Relaxed crystal structures

LiAuC2 (P-6m2), relaxed in r2SCAN:
{"group": "P-6m2", "cell": {"a": 3.786, "c": 5.2}, "sites": [["Li", "1a", 0, 0, 0], ["Au", "1d", "1/3", "2/3", 0.5], ["C", "2h", "1/3", "2/3", 0.1191]]}

Li3AuC4 (R-3m), relaxed in r2SCAN:
{"group": "R-3m", "cell": {"a": 3.69, "c": 27.851}, "sites": [["Au", "3a", 0, 0, 0], ["C", "6c", 0, 0, 0.0715], ["C", "6c", 0, 0, 0.1162], ["Li", "6c", 0, 0, 0.2432], ["Li", "3b", 0, 0, 0.5]]}

Li3AuC4 (C2/m), relaxed in r2SCAN:
{"group": "C2/m", "cell": {"a": 6.187, "b": 5.767, "c": 6.472, "beta": 103.61}, "sites": [["Au", "2a", 0, 0, 0], ["C", "4i", 0.1741, 0, 0.7781], ["C", "4i", 0.2998, 0, 0.6534], ["Li", "4h", 0, 0.2679, 0.5], ["Li", "2b", 0, 0.5, 0]]}

Li3AuC4 (R32), relaxed in r2SCAN:
{"group": "R32", "cell": {"a": 6.165, "c": 9.786}, "sites": [["Au", "3a", 0, 0, 0], ["C", "6c", 0, 0, 0.2027], ["C", "6c", 0, 0, 0.3298], ["Li", "9e", 0.2534, 0, 0.5]]}

Li3AuC4 (I4/mmm), relaxed in r2SCAN:
{"group": "I4/mmm", "cell": {"a": 4.754, "c": 10.574}, "sites": [["Au", "2a", 0, 0, 0], ["C", "4e", 0, 0, 0.1877], ["C", "4e", 0, 0, 0.3051], ["Li", "4d", 0, 0.5, 0.25], ["Li", "2b", 0, 0, 0.5]]}

LiMgAuC4 (C2), relaxed in r2SCAN:
{"group": "C2", "cell": {"a": 6.204, "b": 5.876, "c": 6.357, "beta": 101.85}, "sites": [["Au", "2a", 0, 0, 0], ["C", "4c", 0.1795, -0.0101, 0.7766], ["C", "4c", 0.2882, 0.9743, 0.6331], ["Mg", "2b", 0, 0.2394, 0.5], ["Li", "2b", 0, 0.7205, 0.5]]}

LiCaAuC4 (C2), relaxed in r2SCAN:
{"group": "C2", "cell": {"a": 7.005, "b": 6.624, "c": 5.32, "beta": 104.49}, "sites": [["Au", "2a", 0, 0, 0], ["C", "4c", 0.1981, 0.0293, 0.7928], ["C", "4c", 0.3086, 0.0897, 0.6579], ["Ca", "2b", 0, 0.3227, 0.5], ["Li", "2b", 0, 0.7881, 0.5]]}

LiSrAuC4 (C2), relaxed in r2SCAN:
{"group": "C2", "cell": {"a": 7.308, "b": 7.091, "c": 4.987, "beta": 103.66}, "sites": [["Au", "2a", 0, 0, 0], ["C", "4c", 0.203, 0.0364, 0.7992], ["C", "4c", 0.3141, 0.1127, 0.677], ["Sr", "2b", 0, 0.3381, 0.5], ["Li", "2b", 0, 0.7909, 0.5]]}

LiSrAuC4 (P1), relaxed in r2SCAN:
{"group": "P1", "cell": {"a": 4.755, "b": 4.868, "c": 5.609, "alpha": 88.8, "beta": 88.52, "gamma": 69.82}, "sites": [["Li", "1a", 0, 0, 0], ["Sr", "1a", 0.3204, 0.2507, 0.5559], ["Au", "1a", 0.6911, 0.6043, 0.2329], ["C", "1a", 0.317, 0.2245, 0.0347], ["C", "1a", 0.4757, 0.3757, 0.0737], ["C", "1a", 0.8765, 0.8028, 0.4561], ["C", "1a", 0.9705, 0.9097, 0.6234]]}

LiBaAuC4 (C2), relaxed in r2SCAN:
{"group": "C2", "cell": {"a": 7.586, "b": 7.632, "c": 4.743, "beta": 103}, "sites": [["Au", "2a", 0, 0, 0], ["C", "4c", 0.2077, 0.0384, 0.8131], ["C", "4c", 0.3172, 0.1177, 0.6973], ["Ba", "2b", 0, 0.3429, 0.5], ["Li", "2b", 0, 0.7773, 0.5]]}
